Relaxed structures from a DFT study of the aqueous oxidation of the Si-Sn bond of SiF3-SnH3 (a cluster model of SiGeSn) by H2O2; 3 further explicit waters, multistep oxidation

They can include metastable forms and fragments. Learned potentials proposed many of the starting structures.

The reactants' complex (3 F, 11 H, 5 O, 1 Si and 1 Sn atoms, singlet), relaxed in B3LYP-D4 in a continuum of water:
21
pbc="F F F"
F 1.922 1.087 1.677
Si 0.594 0.283 2.104
F 0.302 0.876 3.581
F -0.6 0.931 1.239
Sn 0.718 -2.284 2.143
O 0.629 -1.276 -1.479
O 1.372 -0.496 -0.523
O 1.308 1.882 -1.721
O -1.409 2.07 -1.863
O -1.933 -0.5 -0.918
H 2.282 -2.745 1.646
H 0.414 -2.793 3.747
H -0.481 -2.871 1.085
H -2.079 -0.425 0.039
H 1.417 0.406 -0.961
H 0.329 2.023 -1.791
H 1.627 2.587 -1.137
H -1.746 2.186 -2.764
H -1.69 1.166 -1.594
H -2.663 -1.047 -1.249
H -0.313 -1.059 -1.259

The products' complex (3 F, 11 H, 5 O, 1 Si and 1 Sn atoms, singlet), relaxed in B3LYP-D4 in a continuum of water:
21
pbc="F F F"
F -0.179 1.652 1.032
Si -1.388 0.49 1.031
F -2.559 -0.749 1.064
F -1.95 1.045 2.462
Sn -0.53 -2.836 1.075
O -0.204 -0.735 1.051
O 2.323 1.304 -1.5
O -1.992 1.108 -0.392
O 2.247 -0.158 0.752
O -0.21 1.9 -2.341
H -1.34 -3.061 2.546
H 1.107 -3.294 1.051
H -1.392 -3.098 -0.36
H -0.312 2.857 -2.463
H 1.406 1.515 -1.815
H -2.756 0.634 -0.755
H -0.87 1.661 -1.647
H 0.796 -0.469 0.953
H 2.313 0.355 -0.102
H 2.74 -0.98 0.603
H 2.752 0.86 -2.247

An intermediate (3 F, 11 H, 5 O, 1 Si and 1 Sn atoms, singlet), relaxed in B3LYP-D4 in a continuum of water:
21
pbc="F F F"
F 3.443 -0.965 -0.508
Si 1.881 -0.713 -0.937
F 1.996 -1.821 -2.215
F 1.805 0.548 -1.986
Sn -0.156 -2.066 -0.03
O 1.602 0.363 0.475
O 2.541 1.485 0.599
O -2.128 0.517 2.332
O -1.647 1.227 -1.74
O -0.623 1.656 0.582
H -0.569 -1.825 1.625
H -1.578 -1.717 -0.941
H 0.13 -3.754 -0.215
H 0.255 1.13 0.577
H 3.067 1.21 1.371
H -1.942 -0.434 2.237
H -3.075 0.61 2.137
H -1.654 0.261 -1.849
H -1.065 1.554 -2.445
H -1.041 1.514 -0.342
H -1.241 1.22 1.273

An intermediate (3 F, 11 H, 5 O, 1 Si and 1 Sn atoms, singlet), relaxed in B3LYP-D4 in a continuum of water:
21
pbc="F F F"
F 0.584 -2.759 1.091
Si 0.57 -1.361 0.235
F 0.272 -0.493 1.704
F 0.71 -2.219 -1.218
Sn 2.671 0.067 -0.217
O 0.066 2.719 1.115
O 0.678 2.127 2.271
O -1.013 -0.865 -0.262
O -2.101 -1.399 -2.509
O -2.167 1.168 0.626
H 3.594 -0.471 -1.564
H 2.206 1.694 -0.563
H 3.725 0.149 1.138
H -1.456 -1.569 -3.215
H 0.509 1.164 2.139
H -1.429 1.799 0.81
H -1.406 -1.113 -1.18
H -2.631 -2.212 -2.454
H 0.738 2.594 0.413
H -1.517 -0.04 0.158
H -2.601 1.019 1.481
